Relaxed structures: P63/mmc Al5C3N(0001) on P63/mmc MoSe2(0001)

1 cell of Al5C3N(0001) on 1 of MoSe2(0001), with [2-1-10] along [11-20]; the film is strained by −0.4% and −0.4% in the plane and +0.3% along its normal. The learned potential PET-MAD placed the film on the substrate, for up to three pairs of terminations. DFT then relaxed up to 6 Å on each side of the interface, with the rest of the substrate held and the rest of the film rigid, and the same atoms of each slab alone.

The interface (10 Al, 6 C, 4 Mo, 2 N and 8 Se atoms), relaxed in r2SCAN+rVV10:
30
Lattice="3.31 0 0 -1.655 2.8665 0 0 0 60.48" pbc="T T F"
Se 1.66 0.955 7.905
Mo 0.003 1.91 9.56
Se 1.657 0.954 11.208
Se 0 1.911 14.493
Mo 1.655 0.956 16.153
Se 0 1.911 17.812
Se 1.655 0.956 21.056
Mo 0 1.911 22.716
Se 1.655 0.956 24.375
Se -0.011 1.917 27.583
Mo 1.645 0.961 29.241
Se -0.011 1.917 30.89
Al -0.012 1.921 33.71
C 3.299 0.009 33.986
Al 3.299 0.009 35.919
C -0.011 1.92 36.922
Al 1.644 0.965 37.916
C 1.644 0.964 39.832
Al -0.011 1.92 40.128
Al 1.644 0.964 42.125
N -0.011 1.92 42.126
Al -0.011 1.92 44.123
C 1.644 0.964 44.419
Al 1.644 0.964 46.336
C -0.011 1.92 47.331
Al 3.299 0.009 48.322
C 3.301 0.005 50.233
Al -0.01 1.916 50.555
Al 3.3 0.005 52.451
N -0.009 1.916 52.59

The strained slab of P63/mmc Al5C3N(0001) alone (10 Al, 6 C and 2 N atoms), relaxed in r2SCAN+rVV10:
18
Lattice="3.31 0 0 -1.655 2.8665 0 0 0 32" pbc="T T F"
Al -0.017 1.922 6.587
C 3.293 0.011 6.818
Al 3.294 0.011 8.756
C -0.016 1.923 9.758
Al 1.639 0.967 10.752
C 1.64 0.969 12.668
Al -0.015 1.924 12.964
Al 1.64 0.968 14.961
N -0.015 1.924 14.961
Al -0.015 1.924 16.959
C 1.64 0.968 17.255
Al 1.64 0.968 19.172
C -0.015 1.924 20.166
Al 3.295 0.013 21.157
C 3.297 0.009 23.069
Al -0.014 1.92 23.391
Al 3.296 0.009 25.286
N -0.013 1.92 25.425

The interface (10 Al, 6 C, 4 Mo, 2 N and 8 Se atoms), relaxed in r2SCAN+rVV10:
30
Lattice="3.31 0 0 -1.655 2.8665 0 0 0 60.48" pbc="T T F"
Se 1.66 0.955 7.879
Mo 0.003 1.91 9.534
Se 1.657 0.954 11.182
Se 0 1.911 14.467
Mo 1.655 0.956 16.127
Se 0 1.911 17.786
Se 1.655 0.956 21.03
Mo 0 1.911 22.69
Se 1.655 0.956 24.349
Se 0.009 1.915 27.547
Mo 1.664 0.96 29.204
Se 0.009 1.916 30.852
N 0.007 0.01 33.78
Al 0.007 1.921 33.889
Al 0.007 0.01 35.799
C 0.007 1.921 36.114
Al 0.006 1.921 38.026
C 0.006 0.011 39.024
Al 1.661 0.966 40.018
C 1.661 0.966 41.935
Al 0.006 0.011 42.231
N 0.006 0.011 44.229
Al 1.661 0.966 44.228
Al 0.006 0.011 46.226
C 1.661 0.966 46.522
Al 1.662 0.965 48.436
C 0.007 0.009 49.421
Al 0.01 1.919 50.43
C 0.006 1.921 52.371
Al 0.005 0.01 52.62

The strained slab of P63/mmc Al5C3N(0001) alone (10 Al, 6 C and 2 N atoms), relaxed in r2SCAN+rVV10:
18
Lattice="3.31 0 0 -1.655 2.8665 0 0 0 32" pbc="T T F"
N 0.004 0.015 6.576
Al 0.004 1.926 6.712
Al 0.004 0.015 8.604
C 0.005 1.926 8.92
Al 0.004 1.927 10.834
C 0.004 0.016 11.831
Al 1.659 0.972 12.825
C 1.659 0.972 14.742
Al 0.004 0.016 15.038
N 0.004 0.016 17.036
Al 1.659 0.972 17.035
Al 0.004 0.016 19.033
C 1.659 0.972 19.329
Al 1.659 0.97 21.242
C 0.005 0.014 22.228
Al 0.008 1.925 23.237
C 0.004 1.926 25.178
Al 0.003 0.015 25.427
